Relaxed structures: Si0.65625Ge0.34375/Si0.78125Ge0.21875 on Si0.875Ge0.125(001)

Each layer is strained to the substrate's lattice, and an alloy is one quasirandom cell.

Bulk Si0.65625Ge0.34375, strained in its (001) plane (11 Ge and 21 Si atoms), relaxed in r2SCAN+rVV10:
32
Lattice="7.7202 0 0 0 7.7202 0 0 0 11.0624" pbc="T T T"
Si 0.033 0.007 0.659
Ge 3.878 3.883 0.677
Ge 7.703 3.854 0.66
Si 3.829 7.7 0.676
Ge 5.788 7.712 2.023
Si 1.934 0.021 2.053
Ge 1.93 3.84 2.104
Si 5.791 3.868 2.075
Si 1.959 1.895 3.461
Ge 5.759 1.944 3.46
Ge 1.931 5.831 3.491
Ge 5.79 5.777 3.49
Ge 0.029 1.899 4.848
Si 3.831 1.925 4.869
Si 0 5.818 4.876
Si 3.86 5.794 4.896
Si 3.856 0.006 6.238
Si 3.848 3.853 6.238
Ge 0.01 3.881 6.254
Si 0.002 7.699 6.253
Si 5.789 0.019 7.58
Si 5.766 3.839 7.611
Si 1.954 3.866 7.637
Si 1.93 7.713 7.605
Si 1.91 1.923 8.957
Si 5.811 1.915 8.957
Si 1.937 5.797 8.984
Ge 5.783 5.804 8.984
Si 0.001 1.906 10.329
Ge 3.86 1.9 10.334
Si 0.028 5.815 10.356
Si 3.832 5.819 10.361

Bulk Si0.78125Ge0.21875, strained in its (001) plane (7 Ge and 25 Si atoms), relaxed in r2SCAN+rVV10:
32
Lattice="7.7202 0 0 0 7.7202 0 0 0 10.9697" pbc="T T T"
Si 0 0.009 0.696
Si 7.716 3.85 0.692
Ge 3.863 3.872 0.711
Si 3.859 7.707 0.715
Si 1.922 0.023 2.042
Si 5.798 0 2.062
Si 1.903 3.835 2.067
Si 5.817 3.859 2.087
Si 1.923 1.919 3.422
Si 5.797 1.923 3.428
Ge 1.921 5.8 3.428
Si 5.801 5.797 3.434
Si 0.003 1.923 4.789
Si 3.858 1.903 4.763
Si 3.881 5.818 4.794
Si 7.701 5.798 4.819
Si 0.021 3.855 6.141
Ge 3.839 3.851 6.145
Si 3.863 0.012 6.164
Si 7.718 0.007 6.16
Si 1.922 0.02 7.511
Si 5.798 0.025 7.517
Si 1.903 3.841 7.536
Ge 5.819 3.837 7.544
Si 1.898 1.923 8.89
Si 5.821 1.899 8.912
Ge 1.922 5.797 8.914
Ge 5.797 5.826 8.938
Si 0 1.922 10.288
Ge 3.859 1.9 10.259
Si 0.004 5.797 10.335
Si 3.855 5.816 10.311

A superlattice of the two layers (28 Ge and 68 Si atoms), relaxed in r2SCAN:
96
Lattice="7.7202 0 0 0 7.7202 0 0 0 33.0481" pbc="T T T"
Si 0.024 0.009 0.686
Si 3.837 0.002 0.652
Ge 3.887 3.862 0.663
Ge 7.695 3.852 0.679
Si 1.945 0.02 2.049
Ge 5.777 0.002 2.037
Ge 1.938 3.842 2.102
Si 5.783 3.859 2.089
Si 1.963 1.894 3.46
Ge 5.755 1.944 3.477
Ge 1.937 5.831 3.492
Ge 5.784 5.777 3.492
Ge 0.032 1.898 4.85
Si 3.828 1.925 4.879
Si 0 5.819 4.874
Si 3.86 5.794 4.904
Si 3.855 0.006 6.242
Si 3.847 3.853 6.244
Ge 0.011 3.883 6.255
Si 0.004 7.698 6.255
Si 5.79 0.02 7.58
Si 5.766 3.84 7.611
Si 1.954 3.867 7.638
Si 1.93 7.713 7.607
Si 1.91 1.924 8.955
Si 5.811 1.916 8.955
Si 1.937 5.797 8.983
Ge 5.783 5.805 8.983
Si 0.002 1.907 10.324
Ge 3.859 1.9 10.332
Si 0.03 5.814 10.351
Si 3.83 5.82 10.36
Si 0.034 0.007 11.71
Ge 3.877 3.884 11.738
Ge 7.704 3.855 11.717
Si 3.827 7.7 11.74
Si 1.926 0.023 13.114
Si 5.794 3.871 13.131
Ge 5.796 7.71 13.078
Ge 1.928 3.84 13.166
Si 1.952 1.894 14.528
Ge 5.766 1.943 14.506
Ge 5.801 5.778 14.548
Ge 1.92 5.831 14.553
Ge 0.018 1.923 15.925
Si 3.844 1.9 15.906
Si 3.861 5.819 15.932
Si -0.001 5.794 15.962
Si 3.868 0.005 17.297
Si 0.004 3.873 17.315
Ge 3.856 3.853 17.291
Si 7.711 7.704 17.314
Si 1.93 0.018 18.635
Si 5.79 0 18.669
Si 1.909 3.84 18.675
Si 5.81 3.858 18.682
Si 1.925 1.915 20.016
Si 5.796 1.924 20.026
Ge 1.927 5.802 20.031
Si 5.794 5.794 20.032
Si 0.004 1.922 21.382
Si 3.857 1.901 21.36
Si 3.882 5.819 21.398
Si 7.7 5.797 21.411
Ge 3.838 3.848 22.741
Si 0.021 3.854 22.733
Si 3.864 0.013 22.762
Si 7.717 0.006 22.752
Si 1.921 0.02 24.105
Si 5.799 0.026 24.11
Si 1.901 3.839 24.13
Ge 5.821 3.836 24.137
Si 1.896 1.922 25.482
Si 5.823 1.898 25.505
Ge 1.922 5.796 25.506
Ge 5.798 5.826 25.531
Si 0 1.921 26.88
Ge 3.859 1.9 26.851
Si 0.005 5.797 26.929
Si 3.854 5.816 26.903
Si 0.003 0.01 28.257
Si 7.714 3.849 28.252
Ge 3.866 3.872 28.274
Si 3.856 7.707 28.274
Si 1.924 0.026 29.607
Si 5.796 0.001 29.613
Si 1.9 3.833 29.621
Si 5.82 3.858 29.654
Si 1.926 1.926 30.986
Si 5.794 1.913 30.985
Ge 1.918 5.793 30.981
Si 5.803 5.807 30.99
Si -0.001 1.901 32.342
Si 3.861 1.909 32.327
Si 3.879 5.814 32.341
Si 7.702 5.82 32.374
